Relaxed point defects in As4S3 (Pnma)

Each is one defect in a periodic cell, named by the atoms that it adds and removes. Nearby atoms may have rearranged, and its site needn't be the most stable one. Unless it was free, the lattice is the bulk crystal's, which may come from another functional.

One interstitial Zn atom (As32S24Zn, charge +2), relaxed in r2SCAN+rVV10:
57
Lattice="0 -9.8903 -6.5659 0 9.8903 -6.5659 11.2392 0 -6.5659" pbc="T T T"
As 10.517 1.294 -17.747
S 7.918 -0.826 -16.012
Zn 9.667 -4.162 -14.483
As 6.357 -1.196 -14.449
As 6.308 -3.731 -14.326
As 9.16 2.401 -14.271
As 10.25 7.467 -13.757
As 10.178 -1.803 -13.656
S 2.313 -0.84 -13.43
S 9.021 -5.756 -12.886
S 8.979 4.143 -12.88
S 8.906 0.775 -12.684
As 2.107 -2.517 -11.947
As 4.742 3.736 -11.804
As 4.768 -6.143 -11.668
S 11.063 -2.302 -11.689
As 4.742 1.218 -11.709
S 11.104 7.472 -11.696
As 10.605 -6.073 -11.287
S 5.456 -2.423 -11.166
As 10.431 3.76 -11.24
As 10.395 1.245 -11.092
S 5.566 7.283 -11.146
As 7.69 -2.365 -10.95
As 7.78 7.385 -10.909
As 6.519 2.509 -10.564
As 6.593 -7.375 -10.517
S 3.297 4.243 -10.191
S 3.285 0.856 -10.069
S 3.3 -5.839 -10.026
S 7.936 -4.1 -9.553
S 7.828 -0.703 -9.447
S 7.825 5.631 -9.365
As 4.663 -2.515 -9.092
As 4.641 7.404 -9.11
As 3.556 -7.6 -8.657
As 3.49 2.602 -8.665
As 0.795 -3.586 -8.543
As 0.851 -1.091 -8.463
S 5.732 2.591 -8.482
S 5.795 -7.506 -8.446
As 0.709 6.13 -8.41
S 0.153 -7.487 -7.989
As 6.467 -3.761 -7.92
S 0.158 2.324 -7.858
As 6.386 -1.234 -7.848
As 9.165 2.297 -7.766
S 2.358 -0.772 -6.879
S 2.052 -4.183 -6.829
S 2.194 5.661 -6.826
S 8.981 0.791 -6.144
As 1.035 -7.471 -5.936
As 0.962 2.423 -5.779
As 2.072 -2.435 -5.403
As 4.887 1.233 -5.218
S 3.44 0.659 -3.634
As 0.802 -1.239 -1.878

One interstitial Zn atom (As32S24Zn), relaxed in r2SCAN+rVV10:
57
Lattice="0 -9.8903 -6.5659 0 9.8903 -6.5659 11.2392 0 -6.5659" pbc="T T T"
As 10.521 1.181 -17.657
S 7.767 -0.817 -16.315
As 6.287 -1.201 -14.655
S 5.692 2.315 -14.711
As 9.299 2.438 -14.31
As 10.211 -2.636 -13.831
As 10.286 7.454 -13.843
S 2.306 -0.796 -13.508
S 9.034 0.729 -12.886
S 9.104 4.119 -12.836
S 8.878 -5.823 -12.669
As 2.091 -2.42 -11.965
As 4.516 3.716 -11.873
S 11.082 -2.672 -11.788
S 11.085 7.518 -11.766
As 4.649 1.216 -11.691
As 5.104 -6.254 -11.52
S 5.528 -2.242 -11.303
S 5.437 7.186 -11.304
Zn 6.964 -8.882 -11.18
As 10.443 1.105 -11.211
As 10.49 3.63 -11.174
As 10.475 -6.192 -11.149
As 7.729 -1.817 -11.066
As 7.66 7.235 -11.139
As 6.436 2.641 -10.713
S 3.154 4.183 -10.169
S 3.41 -5.936 -10.115
As 6.928 -6.784 -9.906
S 8.241 -3.623 -9.865
S 3.364 0.809 -9.924
S 7.961 5.705 -9.554
S 7.607 -0.343 -9.38
As 4.752 -2.657 -9.26
As 4.635 7.221 -9.219
As 3.543 -7.764 -8.792
As 0.714 -3.836 -8.571
As 3.534 2.614 -8.583
S 5.778 2.769 -8.585
As 0.686 -1.32 -8.491
As 0.786 6.095 -8.408
As 6.739 -3.742 -8.228
S -0.001 -7.55 -7.892
As 6.276 -1.277 -7.873
S 0.31 2.401 -7.866
As 6.486 6.175 -7.946
As 9.021 2.41 -7.592
S 2.231 -4.295 -7.023
S 2.191 -0.913 -6.917
S 2.246 5.703 -6.774
S 8.957 0.683 -6.067
As 0.942 -7.454 -5.87
As 1.044 2.346 -5.764
As 4.734 1.26 -5.655
As 2.074 -2.643 -5.502
S 3.545 0.558 -3.814
As 0.848 -1.279 -1.98

One interstitial Zn atom (As32S24Zn, charge +1, atomic moments summing to 0.6 μB), loosely relaxed in r2SCAN+rVV10:
57
Lattice="0 -9.8903 -6.5659 0 9.8903 -6.5659 11.2392 0 -6.5659" pbc="T T T"
As 10.494 1.262 -17.744
S 7.965 -0.882 -15.985
Zn 9.825 -4.083 -14.484
As 6.405 -1.243 -14.421
As 6.368 -3.771 -14.317
As 9.128 2.867 -14.275
As 10.345 7.6 -13.876
S 2.438 -0.806 -13.466
As 9.994 -1.829 -13.408
S 9.084 -5.758 -12.939
S 8.668 1.192 -12.855
S 9.144 4.504 -12.735
As 2.107 -2.404 -11.914
As 4.711 3.696 -11.788
S 11.102 7.657 -11.78
As 4.85 -6.23 -11.703
As 4.765 1.181 -11.656
S 11.092 -2.447 -11.545
As 10.647 -6.108 -11.335
As 10.179 1.315 -11.228
S 5.412 -2.5 -11.142
As 10.524 3.818 -11.145
S 5.589 7.265 -11.142
As 7.648 -2.424 -10.935
As 7.806 7.331 -10.89
As 6.636 -7.494 -10.516
As 6.499 2.524 -10.51
S 3.256 4.193 -10.18
S 3.386 -5.878 -10.074
S 3.296 0.804 -10.027
S 7.865 -4.153 -9.528
S 7.76 -0.745 -9.452
S 7.887 5.605 -9.343
As 4.593 -2.555 -9.072
As 4.691 7.361 -9.097
As 3.568 -7.631 -8.689
As 0.879 -3.636 -8.746
As 3.444 2.567 -8.636
S 5.803 -7.583 -8.454
As 0.62 -1.192 -8.355
S 5.687 2.592 -8.439
As 0.82 6.165 -8.399
S 0.165 -7.603 -8.01
As 6.398 -3.796 -7.896
S 0.108 2.524 -7.892
As 6.324 -1.265 -7.841
As 9.174 2.282 -7.773
S 2.09 -4.235 -6.953
S 2.219 -0.827 -6.865
S 2.203 5.709 -6.718
S 8.945 0.786 -6.146
As 1.05 -7.564 -5.959
As 0.887 2.361 -5.812
As 2.067 -2.57 -5.444
As 4.913 1.143 -5.235
S 3.443 0.621 -3.661
As 0.985 -1.212 -1.964

One interstitial N atom (As32NS24, charge -2, atomic moments summing to 0.5 μB), loosely relaxed in r2SCAN+rVV10:
57
Lattice="0 -9.8903 -6.5659 0 9.8903 -6.5659 11.2392 0 -6.5659" pbc="T T T"
As 10.271 1.138 -17.712
S 7.812 -0.644 -16.105
As 6.477 -3.67 -14.436
As 6.375 -1.203 -14.396
As 9.254 2.538 -14.244
N 11.101 2.628 -14.152
As 10.187 7.42 -13.852
As 10.2 -2.458 -13.83
S 2.221 -0.868 -13.339
S 9.073 -5.681 -12.795
S 8.91 0.795 -12.786
S 8.92 4.177 -12.733
As 1.989 -2.605 -11.931
As 4.709 -6.153 -11.769
S 11.002 -2.354 -11.753
S 10.984 7.333 -11.775
As 5.016 3.761 -11.718
As 5.05 1.24 -11.645
S 5.315 -2.526 -11.201
As 10.393 1.186 -11.189
S 5.352 7.477 -11.208
As 10.398 -6.258 -11.054
As 10.394 3.702 -11.122
As 7.576 -2.504 -11.031
As 7.605 7.574 -11.009
As 6.535 -7.414 -10.649
As 6.772 2.557 -10.437
S 3.515 4.221 -10.158
S 3.296 -5.74 -10.103
S 3.571 0.807 -10.052
S 7.843 -4.204 -9.597
S 7.835 -0.807 -9.594
S 7.937 5.849 -9.619
As 4.628 -2.533 -8.999
As 4.662 7.4 -8.997
S 0.752 1.984 -8.933
As 3.558 -7.438 -8.655
As 0.747 -1.293 -8.551
As 3.629 2.567 -8.629
S 5.803 -7.416 -8.547
As 0.715 6.153 -8.506
As 0.727 -3.819 -8.356
S 5.92 2.597 -8.391
As 6.426 -3.745 -7.864
As 6.393 -1.266 -7.877
S 0.3 -7.439 -7.765
As 9.277 2.577 -7.755
S 2.185 -0.771 -6.935
S 2.148 5.642 -6.892
S 2.172 -4.183 -6.704
S 8.923 0.833 -6.402
As 0.797 2.501 -5.969
As 0.952 -7.525 -5.624
As 2.013 -2.376 -5.379
As 4.731 1.215 -5.227
S 3.326 0.769 -3.56
As 0.768 -1.215 -1.85

One interstitial Cl atom (As32ClS24, charge -1), loosely relaxed in r2SCAN+rVV10:
57
Lattice="0 -9.8903 -6.5659 0 9.8903 -6.5659 11.2392 0 -6.5659" pbc="T T T"
As 10.295 1.237 -17.832
S 7.851 -0.372 -15.932
As 6.552 -1.527 -14.503
As 9.199 2.478 -14.257
As 10.195 -2.261 -13.854
As 10.266 7.844 -13.85
S 2.55 -1.063 -13.656
Cl 5.016 -3.724 -13.38
S 9.219 4.22 -12.859
S 9.202 -5.458 -12.715
S 8.874 0.873 -12.718
As 2.16 -2.768 -12.237
S 11.232 7.596 -11.864
S 10.959 -2.272 -11.769
As 4.757 3.731 -11.771
As 4.953 1.222 -11.661
As 4.438 -6.151 -11.532
As 10.678 3.72 -11.261
As 7.987 8.257 -11.205
As 10.592 -6.164 -11.135
As 10.396 1.217 -11.137
As 7.277 -2.706 -10.981
As 6.448 -7.21 -10.509
S 5.067 -2.759 -10.55
As 6.612 2.654 -10.502
S 3.28 4.116 -10.16
S 8.595 6.328 -10.24
S 3.504 0.728 -10.054
S 3.025 -6.057 -9.816
S 7.739 -0.849 -9.764
S 7.928 -4.207 -9.439
As 5.043 7.109 -9.446
As 3.558 2.485 -8.644
As 7.097 6.008 -8.581
As 0.384 6.278 -8.633
As 3.532 -7.821 -8.528
As 0.833 -1.197 -8.511
S 5.746 -7.46 -8.41
As 0.632 -3.708 -8.416
As 4.793 -2.58 -8.38
S 5.788 2.628 -8.434
S 0.191 -7.346 -7.9
S 0.191 2.233 -7.919
As 6.71 -1.127 -7.816
As 9.204 2.83 -7.713
As 6.895 -3.632 -7.546
S 1.795 5.477 -7.149
S 2.268 -0.804 -6.863
S 2.018 -4.201 -6.748
S 8.824 1.086 -6.357
As 1.025 2.22 -5.854
As 0.975 -7.561 -5.832
As 1.971 -2.448 -5.357
As 4.839 1.263 -5.179
S 5.782 -2.052 -4.901
S 3.54 0.492 -3.556
As 0.937 -1.161 -2.035

One interstitial Cl atom (As32ClS24, charge +1), relaxed in r2SCAN+rVV10:
57
Lattice="0 -9.8903 -6.5659 0 9.8903 -6.5659 11.2392 0 -6.5659" pbc="T T T"
As 10.63 1.259 -17.738
S 7.942 -0.866 -16.048
Cl 10.773 -4.109 -14.97
As 6.443 -1.225 -14.443
As 9.273 2.168 -14.401
As 10.203 7.162 -13.799
As 10.079 -1.82 -13.635
S 2.046 -0.786 -13.38
S 8.702 3.769 -12.969
S 8.792 -5.955 -12.879
S 9.288 0.489 -12.763
As 2.051 -2.561 -12.013
As 4.711 1.179 -11.779
As 4.988 -6.192 -11.722
S 10.989 -2.432 -11.705
As 4.905 3.691 -11.72
S 11.064 7.131 -11.749
As 10.335 -6.125 -11.296
As 10.137 3.658 -11.254
S 5.408 -2.391 -11.184
S 5.42 7.546 -11.181
As 10.657 1.204 -11.126
As 7.644 -2.553 -10.979
As 7.652 7.348 -10.969
As 6.649 -7.541 -10.47
As 6.566 2.274 -10.542
S 3.235 0.819 -10.157
S 3.527 -5.683 -10.131
S 3.481 4.198 -10.097
S 7.647 5.619 -9.551
S 7.722 -4.263 -9.535
S 7.964 -0.871 -9.519
As 4.654 -2.324 -9.102
As 4.592 7.573 -9.114
As 3.579 -7.374 -8.654
As 3.551 2.47 -8.663
As 1.691 -3.373 -8.623
S 5.782 2.31 -8.462
As 0.804 6.116 -8.541
S 5.814 -7.485 -8.406
As 0.883 -1.012 -8.302
S 0.132 -7.506 -7.956
As 6.304 -3.74 -7.909
As 6.508 -1.217 -7.881
S 0.238 2.492 -7.881
As 6.236 6.147 -7.928
As 9.142 2.191 -7.687
S 2.34 5.72 -6.983
S 2.554 -3.869 -6.64
S 2.184 -0.476 -6.601
S 9.167 0.578 -6.122
As 0.976 -7.246 -5.918
As 0.937 2.764 -5.774
As 2.022 -2.216 -5.199
As 4.85 1.182 -5.141
S 3.333 0.834 -3.548
As 0.588 -1.27 -1.846

One interstitial Cl atom (As32ClS24, atomic moments summing to 0.6 μB), loosely relaxed in r2SCAN+rVV10:
57
Lattice="0 -9.8903 -6.5659 0 9.8903 -6.5659 11.2392 0 -6.5659" pbc="T T T"
S 11.03 -2.134 -18.153
As 10.402 1.438 -17.77
S 7.898 -1.147 -16.232
As 10.986 6.611 -15.064
S 5.93 1.99 -14.702
As 6.567 -1.509 -14.484
As 9.362 2.682 -14.306
As 10.368 -2.268 -13.983
S 2.036 -0.716 -13.719
As 9.816 8.048 -13.434
S 8.981 0.951 -12.927
S 9.166 4.349 -12.825
S 9.228 -5.325 -12.725
As 1.903 -2.485 -12.327
S 10.988 -2.28 -11.855
As 4.726 0.985 -11.909
As 4.747 3.507 -11.777
As 5.296 -6.278 -11.492
As 10.705 -5.95 -11.186
S 5.435 -2.607 -11.223
As 10.325 1.295 -11.194
As 10.509 3.811 -11.146
As 7.518 7.027 -11.086
S 5.276 7.142 -11.098
As 7.666 -2.753 -10.972
As 6.535 2.167 -10.684
S 3.261 0.505 -10.323
S 3.352 3.876 -10.088
As 7.011 -8.009 -10.049
S 3.781 -5.891 -9.869
S 7.773 5.358 -9.624
S 7.685 -4.428 -9.474
S 7.921 -1.032 -9.542
As 4.585 -2.482 -9.167
As 4.649 7.174 -8.964
As 3.523 2.081 -8.737
As 3.69 -7.709 -8.587
S 5.773 2.049 -8.601
As 0.953 -3.576 -8.492
As 1.024 -1.06 -8.457
S 0.118 -7.236 -7.949
As 6.23 -3.85 -7.905
As 6.411 -1.34 -7.934
As 6.472 5.872 -7.907
S 0.358 2.523 -7.808
As 9.132 2.903 -7.656
S 1.405 5.841 -7.283
S 2.236 -4.083 -6.749
S 2.381 -0.712 -6.73
Cl 3.821 4.337 -6.523
S 8.808 1.236 -6.185
As 1.007 -7.398 -5.918
As 1.023 2.438 -5.685
As 1.99 -2.397 -5.287
As 5.21 1.11 -5.014
S 3.572 0.602 -3.603
As 0.223 -0.817 -1.867

One interstitial Ni atom (As32NiS24, charge +2), loosely relaxed in r2SCAN+rVV10:
57
Lattice="0 -9.8903 -6.5659 0 9.8903 -6.5659 11.2392 0 -6.5659" pbc="T T T"
As 10.401 1.25 -17.784
S 7.711 -0.528 -16.133
As 6.328 -1.15 -14.517
As 9.262 2.33 -14.14
As 10.29 -2.571 -13.883
As 10.212 7.202 -13.787
S 1.98 -0.643 -13.381
S 8.893 -5.701 -12.82
S 9.479 0.585 -12.756
S 8.986 3.958 -12.613
As 2.025 -2.392 -11.982
S 11.059 -2.539 -11.786
As 4.843 1.174 -11.842
S 11.048 7.216 -11.726
As 5.036 3.677 -11.645
S 5.374 -2.656 -11.311
As 10.317 -6.116 -11.157
As 7.579 -2.887 -11.219
As 10.973 1.18 -11.204
As 10.663 3.705 -11.196
As 7.641 7.718 -11.102
As 6.68 2.2 -10.501
As 6.78 -6.783 -10.311
S 3.345 -5.616 -10.263
S 3.319 0.719 -10.292
S 3.566 4.114 -10.049
S 8.097 -1.277 -9.781
S 7.925 5.951 -9.74
S 7.561 -4.571 -9.519
As 4.623 -2.346 -9.23
As 4.598 7.453 -9.211
As 3.583 2.304 -8.727
As 3.474 -7.11 -8.643
As 0.942 -3.622 -8.511
S 5.809 2.127 -8.451
As 0.847 6.21 -8.527
S 5.725 -7.327 -8.419
As 0.712 -1.106 -8.435
As 6.606 -1.39 -8.11
S 0.206 2.635 -8.057
As 6.446 6.223 -8.109
As 6.134 -3.848 -7.919
S 0.197 -7.252 -7.839
As 9.191 2.524 -7.745
S 2.395 5.897 -6.956
S 2.38 -4.065 -6.863
S 2.245 -0.704 -6.802
S 8.997 0.806 -6.317
As 1.222 2.915 -6.094
As 0.938 -7.291 -5.741
As 2.053 -2.486 -5.321
Ni 2.067 0.89 -5.275
As 4.47 1.057 -5.189
As 4.827 3.58 -5.221
S 5.397 -2.311 -4.722
S 3.182 0.849 -3.417
As 0.54 -1.184 -1.845

One interstitial Ni atom (As32NiS24), loosely relaxed in r2SCAN+rVV10:
57
Lattice="0 -9.8903 -6.5659 0 9.8903 -6.5659 11.2392 0 -6.5659" pbc="T T T"
As 10.468 1.192 -17.71
S 7.761 -0.754 -16.323
As 6.279 -1.167 -14.645
As 9.196 2.448 -14.297
As 10.252 -2.468 -13.857
As 10.274 7.481 -13.836
S 2.315 -0.823 -13.485
S 8.984 -5.741 -12.772
S 8.975 0.763 -12.831
S 9.042 4.158 -12.849
As 2.089 -2.474 -11.973
S 11.052 -2.495 -11.781
As 4.767 1.199 -11.777
As 4.649 3.713 -11.806
S 11.085 7.483 -11.764
As 4.927 -6.186 -11.747
S 5.436 7.206 -11.284
Ni 7.23 -9.094 -11.205
As 10.523 -6.179 -11.215
S 5.477 -2.48 -11.217
As 10.421 1.166 -11.193
As 10.466 3.69 -11.211
As 7.669 7.273 -11.084
As 7.708 -2.299 -11.027
As 6.51 2.555 -10.64
As 6.795 -7.047 -10.369
S 3.358 -5.796 -10.233
S 3.379 0.722 -10.108
S 3.23 4.104 -10.139
S 8.03 -3.974 -9.569
S 7.767 -0.613 -9.546
S 7.905 5.717 -9.501
As 4.62 7.284 -9.202
As 4.659 -2.546 -9.148
As 3.548 -7.491 -8.746
As 3.533 2.437 -8.663
As 0.755 -3.766 -8.504
As 0.799 -1.245 -8.507
S 5.769 2.558 -8.541
As 0.754 6.13 -8.451
S 5.754 -7.297 -8.352
As 6.525 -3.675 -7.963
S 0.048 -7.558 -7.928
As 6.331 -1.162 -7.947
S 0.201 2.404 -7.915
As 6.435 6.213 -7.902
As 9.064 2.447 -7.648
S 2.206 -4.223 -6.89
S 2.258 -0.835 -6.884
S 2.213 5.687 -6.834
S 8.864 0.743 -6.086
As 0.97 -7.512 -5.895
As 0.983 2.382 -5.83
As 2.055 -2.527 -5.423
As 5.055 1.191 -5.245
S 3.552 0.683 -3.624
As 0.841 -1.242 -1.959

One interstitial Ni atom (As32NiS24, charge +1, atomic moments summing to 0.9 μB), loosely relaxed in r2SCAN+rVV10:
57
Lattice="0 -9.8903 -6.5659 0 9.8903 -6.5659 11.2392 0 -6.5659" pbc="T T T"
As 10.402 1.197 -17.77
S 7.699 -0.775 -16.181
As 6.166 -1.202 -14.576
As 9.208 2.47 -14.276
As 10.257 -2.427 -13.873
As 10.246 7.499 -13.848
S 2.294 -0.779 -13.498
S 8.998 -5.661 -12.766
S 8.927 0.782 -12.828
S 9.082 4.177 -12.825
As 2.052 -2.405 -11.959
S 11.042 -2.51 -11.795
As 4.789 1.192 -11.77
As 4.637 3.707 -11.811
S 11.044 7.561 -11.772
As 5.021 -6.214 -11.741
S 5.395 7.223 -11.259
Ni 7.37 -9.129 -11.199
As 10.513 -6.173 -11.208
S 5.448 -2.554 -11.23
As 10.385 1.17 -11.199
As 10.509 3.695 -11.196
As 7.679 -2.353 -11.026
As 7.617 7.292 -11.044
As 6.521 2.569 -10.65
As 6.862 -7.033 -10.316
S 3.408 -5.841 -10.271
S 3.207 4.092 -10.151
S 3.399 0.711 -10.106
S 7.722 -0.641 -9.576
S 8.002 -4.009 -9.535
S 7.919 5.737 -9.483
As 4.632 -2.592 -9.157
As 4.557 7.213 -9.188
As 3.601 -7.515 -8.793
As 3.536 2.433 -8.671
As 0.741 -3.739 -8.531
As 0.843 -1.223 -8.479
S 5.778 2.571 -8.55
S 5.815 -7.332 -8.366
As 0.733 6.131 -8.423
As 6.287 -1.183 -7.971
S 0.086 -7.489 -7.945
As 6.495 -3.696 -7.931
S 0.208 2.385 -7.891
As 6.403 6.175 -7.906
As 9.106 2.615 -7.726
S 2.172 -4.261 -6.915
S 2.304 -0.874 -6.842
S 2.18 5.726 -6.786
S 8.878 0.817 -6.257
As 0.956 -7.498 -5.895
As 0.993 2.347 -5.81
As 2.043 -2.589 -5.416
As 5.12 1.174 -5.278
S 3.693 0.636 -3.651
As 0.827 -1.242 -1.967

One interstitial Ni atom (As32NiS24, charge +4), relaxed in r2SCAN+rVV10:
57
Lattice="0 -9.8903 -6.5659 0 9.8903 -6.5659 11.2392 0 -6.5659" pbc="T T T"
As 10.42 0.723 -17.962
S 7.513 -0.52 -16.425
As 6.271 -1.078 -14.67
As 6.664 -3.556 -14.575
As 9.167 2.362 -14.396
As 10.108 -2.262 -13.809
S 2.453 -0.61 -13.788
S 9.228 4.175 -13.058
S 8.864 0.813 -12.778
S 9.473 -5.586 -12.636
As 4.832 -5.756 -11.977
As 2.1 -1.862 -11.993
S 10.957 8.328 -11.965
S 10.883 -2.335 -11.713
As 10.675 3.714 -11.46
As 4.645 1.24 -11.271
As 10.417 1.186 -11.258
S 5.312 7.227 -11.264
S 5.355 -2.91 -11.177
As 4.359 3.744 -11.221
As 7.541 7.556 -11.226
As 7.612 -2.553 -11.034
As 6.602 -7.049 -10.771
S 3.107 -5.951 -10.606
As 6.5 2.698 -10.436
S 7.508 -0.767 -9.689
S 8.071 6.004 -9.704
S 8.052 -4.134 -9.505
S 3.568 0.627 -9.429
S 3.201 4.038 -9.348
As 4.591 -2.953 -9.081
As 4.643 7.232 -9.143
As 3.593 -7.475 -8.935
S 5.746 -7.187 -8.714
As 0.871 -1.511 -8.469
As 0.326 -3.96 -8.376
S 0.136 2.098 -8.167
S 6.1 2.6 -8.249
As 0.575 6.251 -8.169
S 0.303 -7.641 -7.958
As 6.17 -1.366 -8.017
As 3.889 2.354 -8.038
As 6.589 -3.83 -7.856
As 9.377 2.685 -7.7
As 10.193 -1.872 -7.519
S 2.414 -1.279 -6.868
S 1.644 -4.583 -6.655
S 8.815 0.928 -6.375
S 1.888 6.029 -6.364
As 0.953 2.186 -6.118
As 1.081 -7.875 -5.875
Ni 3.306 2.247 -5.858
As 1.849 -2.684 -5.261
As 5.326 0.978 -5.295
As 0.153 -5.717 -5.018
S 3.553 0.737 -4.012
As 1.01 -1.251 -2.223

One interstitial Ni atom (As32NiS24, charge +3, atomic moments summing to 0.6 μB), relaxed in r2SCAN+rVV10:
57
Lattice="0 -9.8903 -6.5659 0 9.8903 -6.5659 11.2392 0 -6.5659" pbc="T T T"
As 10.284 1.212 -17.869
S 7.524 -0.514 -16.326
As 6.164 -1.021 -14.645
As 6.468 -3.505 -14.515
As 9.177 2.369 -14.324
As 10.237 7.807 -13.878
As 10.138 -2.279 -13.762
S 2.39 -0.711 -13.536
S 9.306 -5.548 -12.974
S 9.248 4.165 -12.964
S 8.926 0.781 -12.736
As 4.861 -5.719 -11.939
As 2.002 -2.179 -11.879
S 10.989 7.936 -11.785
S 10.944 -2.476 -11.709
As 10.726 3.707 -11.396
As 10.636 -6.092 -11.311
As 4.653 1.204 -11.264
As 4.311 3.702 -11.281
S 5.342 7.287 -11.286
As 10.49 1.153 -11.224
S 5.369 -2.894 -11.088
As 7.575 7.557 -11.117
As 7.629 -2.571 -11.013
As 6.631 -7.016 -10.742
S 3.133 -5.916 -10.568
As 6.478 2.73 -10.478
S 7.58 -0.775 -9.677
S 7.955 5.996 -9.558
S 8.082 -4.145 -9.478
S 3.625 0.616 -9.389
S 3.16 4.015 -9.414
As 4.545 7.337 -9.208
As 4.646 -2.907 -8.975
As 3.612 -7.464 -8.912
S 5.766 -7.167 -8.687
As 0.481 -3.843 -8.464
As 0.833 -1.341 -8.387
S 6.102 2.675 -8.286
As 0.653 6.22 -8.287
S 0.155 2.136 -8.106
As 3.904 2.395 -8.05
As 6.288 -1.343 -7.959
S 0.312 -7.59 -7.949
As 9.334 2.603 -7.877
As 6.664 -3.811 -7.799
S 1.843 -4.486 -6.864
S 2.361 -1.132 -6.783
S 2.023 5.851 -6.572
S 8.83 0.98 -6.399
As 0.993 2.198 -6.07
Ni 3.351 2.266 -5.853
As 1.001 -7.713 -5.837
As 1.932 -2.791 -5.35
As 5.36 1.017 -5.29
S 3.583 0.768 -4.007
As 0.938 -1.196 -2.02

One interstitial C atom (As32CS24, charge +2), loosely relaxed in r2SCAN+rVV10:
57
Lattice="0 -9.8903 -6.5659 0 9.8903 -6.5659 11.2392 0 -6.5659" pbc="T T T"
As 10.311 1.282 -17.957
S 7.936 -0.907 -15.909
As 6.292 -1.254 -14.417
As 9.222 2.525 -14.34
As 10.221 7.511 -13.859
As 9.642 -1.992 -13.709
S 2.292 -0.762 -13.618
C 10.53 -3.873 -13.346
S 9.079 4.214 -12.871
S 9.546 -5.311 -12.819
S 8.989 0.862 -12.82
As 2.045 -2.313 -12
S 10.921 -2.871 -11.921
As 4.896 3.648 -11.761
S 11.045 7.669 -11.797
As 4.814 -6.202 -11.74
As 4.809 1.125 -11.673
As 10.568 3.788 -11.29
As 10.886 -6.183 -11.159
As 10.493 1.258 -11.227
S 5.56 7.4 -11.194
S 5.353 -2.536 -11.11
As 7.589 -2.605 -11.001
As 7.773 7.279 -10.854
As 6.604 -7.507 -10.603
As 6.622 2.361 -10.522
S 3.461 4.182 -10.152
S 3.411 -5.818 -10.06
S 3.335 0.791 -10.039
S 7.911 -0.881 -9.605
S 7.822 -4.279 -9.534
S 7.797 5.614 -9.358
As 4.606 7.417 -9.179
As 4.674 -2.469 -8.999
As 3.635 -7.569 -8.677
As 3.593 2.534 -8.635
S 5.869 -7.576 -8.507
As 0.499 -1.508 -8.485
S 5.838 2.447 -8.446
As 0.714 6.116 -8.401
As 0.672 -4.021 -8.231
S 0.429 -7.405 -7.993
S 0.22 2.408 -7.969
As 9.481 2.845 -7.995
As 6.453 -3.781 -7.857
As 6.539 -1.254 -7.896
As 6.226 6.1 -7.844
S 1.889 -0.794 -6.882
S 2.404 -4.21 -6.844
S 2.174 5.773 -6.762
S 8.834 1.324 -6.524
As 1.132 -7.736 -5.887
As 1.049 2.458 -5.898
As 2.079 -2.489 -5.47
As 4.821 1.169 -5.273
S 3.402 0.683 -3.64
As 0.78 -1.268 -2.032

One interstitial C atom (As32CS24, charge +4), loosely relaxed in r2SCAN+rVV10:
57
Lattice="0 -9.8903 -6.5659 0 9.8903 -6.5659 11.2392 0 -6.5659" pbc="T T T"
As 10.491 0.623 -17.826
S 7.421 -0.901 -16.65
As 6.313 -1.272 -14.741
As 9.084 2.482 -14.268
As 6.929 -3.655 -14.223
C 11.074 2.232 -14.149
As 10.256 -2.159 -13.807
S 2.494 -0.801 -13.649
S 9.094 4.281 -12.939
S 8.645 0.888 -12.748
S 9.48 -5.586 -12.596
As 1.051 1.953 -12.434
As 1.996 -2.187 -11.988
S 10.914 8.139 -11.973
S 10.928 -2.248 -11.687
As 4.841 4.273 -11.514
S 5.292 -2.637 -11.33
As 10.551 3.711 -11.31
As 5.654 0.813 -11.248
As 7.487 -2.249 -11.128
As 10.167 1.269 -11.127
As 7.648 7.024 -11.098
S 5.312 6.573 -10.913
As 6.485 -6.925 -10.667
As 6.675 2.945 -10.406
S 2.994 -5.86 -10.127
S 3.768 0.704 -10.124
S 3.214 4.095 -9.997
S 7.18 -0.389 -9.685
S 8.012 -3.709 -9.556
S 8.228 5.722 -9.397
As 4.452 -2.777 -9.261
S 0.617 2.178 -9.008
As 4.736 6.787 -8.723
As 3.597 -7.396 -8.598
S 5.8 -6.971 -8.548
As 3.705 2.389 -8.539
As 1.1 -1.495 -8.403
As 0.44 -3.914 -8.317
S 5.901 2.788 -8.32
As 0.495 6.224 -8.326
As 6.421 -3.537 -7.996
As 5.83 -1.082 -8.022
S 0.172 -7.763 -7.901
As 10.201 -1.894 -7.536
As 9.268 2.578 -7.535
S 2.548 -1.27 -6.718
S 1.712 -4.558 -6.579
S 1.752 5.791 -6.535
S 8.759 0.945 -6.045
As 0.834 2.124 -5.908
As 4.423 3.785 -5.248
As 1.883 -2.688 -5.149
As 4.921 1.329 -5.131
As 0.151 -5.771 -4.979
S 3.67 0.715 -3.409
As 1.058 -1.245 -2.159
